Relaxed structures from a DFT study of SiMe2(NMe2)2 adsorbed on a free sheet of graphene

They can include metastable forms and reference structures, such as a clean host or a free molecule. Learned potentials proposed many of the starting structures, and made any amorphous part.

A slab (C56H18N2Si), relaxed in r2SCAN+rVV10 with the first atom held:
77
Lattice="12.2736 0 0 -6.1368 10.6293 0 0 0 21" pbc="T T F"
C 0 0 5.001
C 2.454 0 5.014
C 4.91 0 5.03
C 7.365 0 5.022
C 9.819 0 5.005
C 0 1.417 5.009
C 2.455 1.417 5.023
C 4.91 1.417 5.03
C 7.365 1.417 5.019
C 9.819 1.416 5.004
C -1.227 2.125 5.006
C 1.227 2.125 5.018
C 3.682 2.126 5.03
C 6.137 2.126 5.026
C 8.592 2.125 5.008
C -1.227 3.542 5.011
C 1.228 3.542 5.023
C 3.682 3.543 5.028
C 6.137 3.543 5.022
C 8.592 3.542 5.009
C -2.455 4.251 5.01
C 0 4.251 5.02
C 2.455 4.251 5.026
C 4.91 4.251 5.024
C 7.364 4.251 5.015
C -2.454 5.669 5.017
C 0 5.669 5.024
C 2.455 5.669 5.023
C 4.91 5.669 5.015
C 7.364 5.669 5.011
C -3.682 6.377 5.013
C -1.227 6.377 5.023
C 1.228 6.377 5.025
C 3.682 6.377 5.014
C 6.137 6.377 5.007
C -3.682 7.795 5.011
C -1.227 7.794 5.027
C 1.228 7.795 5.023
C 3.682 7.794 5.005
C 6.137 7.794 4.995
C -4.909 8.503 4.996
C -2.455 8.503 5.021
C 0 8.503 5.028
C 2.455 8.503 5.012
C 4.909 8.504 4.995
C -4.91 9.921 4.998
C -2.455 9.92 5.023
C 0 9.92 5.029
C 2.456 9.92 5.011
C 4.91 9.921 4.998
H 9.896 2.869 7.515
H 6.073 9.025 7.505
H 3.787 8.962 7.621
H 0.004 2.748 7.704
H -4.66 9.781 7.931
H 8.879 1.589 8.18
C 6.803 9.136 8.307
H 2.478 9.907 8.317
N 10.947 1.304 8.447
C 9.786 2.172 8.353
H 7.239 8.148 8.506
H 0.765 1.413 8.581
C -0.102 2.076 8.564
C 3.402 9.375 8.555
H 3.143 8.539 9.208
H 9.633 2.78 9.261
Si 4.655 10.476 9.393
H -0.07 2.704 9.471
N 6.175 9.677 9.493
H -4.347 10.538 10.329
C -5.161 9.84 10.582
H -4.697 8.88 10.838
C 10.209 0.242 11.127
H 9.191 0.637 11.088
H -5.661 10.217 11.473
H 10.828 0.999 11.614
H 4.054 9.985 11.765

A slab (C56H18N2Si), relaxed in r2SCAN+rVV10 with the first atom held:
77
Lattice="12.2736 0 0 -6.1368 10.6293 0 0 0 21" pbc="T T F"
C 0 0 5.001
C 2.454 0 5.015
C 4.909 0 5.026
C 7.364 0 5.02
C 9.819 0 5.002
C 0 1.417 4.996
C 2.455 1.417 5.019
C 4.909 1.417 5.028
C 7.364 1.417 5.019
C 9.819 1.418 4.999
C -1.227 2.126 4.997
C 1.227 2.126 5.011
C 3.682 2.126 5.028
C 6.137 2.126 5.026
C 8.592 2.126 5.011
C -1.227 3.543 5.01
C 1.227 3.543 5.021
C 3.682 3.543 5.031
C 6.137 3.543 5.026
C 8.592 3.543 5.015
C -2.455 4.252 5.014
C 0 4.252 5.02
C 2.455 4.252 5.031
C 4.91 4.252 5.031
C 7.364 4.252 5.02
C -2.455 5.669 5.018
C 0 5.669 5.027
C 2.455 5.669 5.033
C 4.91 5.67 5.028
C 7.364 5.669 5.015
C -3.682 6.378 5.013
C -1.227 6.378 5.024
C 1.227 6.378 5.031
C 3.682 6.378 5.03
C 6.137 6.379 5.017
C -3.683 7.796 5.012
C -1.227 7.795 5.024
C 1.228 7.795 5.029
C 3.683 7.795 5.021
C 6.137 7.796 5.012
C -4.91 8.504 5.009
C -2.455 8.504 5.018
C 0 8.504 5.027
C 2.455 8.504 5.021
C 4.91 8.504 5.013
C -4.91 9.921 5.009
C -2.455 9.921 5.02
C 0 9.921 5.026
C 2.455 9.921 5.013
C 4.91 9.921 5.003
H 10.903 0.701 7.498
H 7.545 7.18 7.528
H -3.673 9.317 7.707
H 3.607 9.351 7.664
H 0.018 1.715 7.91
H 5.942 6.912 8.216
C 11.34 1.309 8.29
C 6.895 7.423 8.375
H 3.807 7.77 8.406
H 10.67 2.161 8.468
N 6.701 8.859 8.472
H 1.673 0.007 8.582
C 3.787 8.843 8.613
C -4.303 9.557 8.572
H 7.364 6.994 9.277
H 2.93 9.037 9.264
Si 5.359 9.436 9.426
N 11.52 0.526 9.491
H -3.73 9.286 9.475
H 0.834 1.678 10.305
C -0.167 1.296 10.566
H -0.793 2.165 10.803
H 5.313 7.69 11.16
C 5.451 8.774 11.174
H -0.072 0.696 11.47
H 6.418 8.968 11.644
H 4.672 9.194 11.815

A slab (C56H18N2Si), relaxed in r2SCAN+rVV10 with the first atom held:
77
Lattice="12.2736 0 0 -6.1368 10.6293 0 0 0 21" pbc="T T F"
C 0 0 5.001
C 2.455 0 5.015
C 4.91 0 5.025
C 7.365 0 5.016
C 9.819 0 5
C 0 1.417 4.991
C 2.455 1.417 5.004
C 4.91 1.417 5.025
C 7.365 1.417 5.022
C 9.819 1.416 5.004
C -1.227 2.125 4.995
C 1.227 2.125 4.988
C 3.682 2.125 5.016
C 6.137 2.125 5.027
C 8.592 2.125 5.014
C -1.227 3.542 4.997
C 1.228 3.542 4.991
C 3.682 3.542 5.016
C 6.137 3.543 5.029
C 8.592 3.542 5.017
C -2.455 4.251 5.01
C 0.001 4.251 4.995
C 2.455 4.251 5.006
C 4.91 4.251 5.025
C 7.365 4.251 5.027
C -2.454 5.668 5.019
C 0 5.668 5.008
C 2.455 5.668 5.01
C 4.91 5.668 5.022
C 7.365 5.668 5.027
C -3.682 6.377 5.026
C -1.227 6.377 5.017
C 1.228 6.377 5.01
C 3.682 6.377 5.014
C 6.137 6.377 5.024
C -3.682 7.794 5.026
C -1.227 7.794 5.023
C 1.228 7.794 5.012
C 3.682 7.795 5.007
C 6.137 7.795 5.018
C -4.909 8.503 5.02
C -2.455 8.503 5.026
C 0 8.503 5.019
C 2.455 8.503 5.004
C 4.91 8.504 5.008
C -4.91 9.921 5.012
C -2.455 9.92 5.024
C 0 9.92 5.022
C 2.456 9.921 5.003
C 4.91 9.921 5.001
H 0.015 2.884 7.503
H 3.646 9.196 7.518
H 9.988 3.027 7.636
H 6.023 9.185 7.715
H 1.528 2.064 7.911
H 2.696 10.537 8.16
C 0.753 2.749 8.293
H 8.653 2.208 8.435
C 3.561 9.899 8.354
N 10.909 0.063 8.47
H 1.236 3.719 8.474
C 9.624 2.679 8.605
C 5.946 9.847 8.587
H -5.423 10.455 8.626
H 9.458 3.557 9.235
H 3.352 9.303 9.258
Si 10.839 1.523 9.423
N 0.123 2.248 9.495
H 5.928 9.202 9.482
H 1.855 1.341 10.321
C 1.065 2.065 10.576
H 1.562 3.013 10.819
H 9.235 0.813 11.149
C 10.272 1.158 11.169
H 0.563 1.712 11.475
H 10.862 0.372 11.646
H 10.31 2.044 11.807
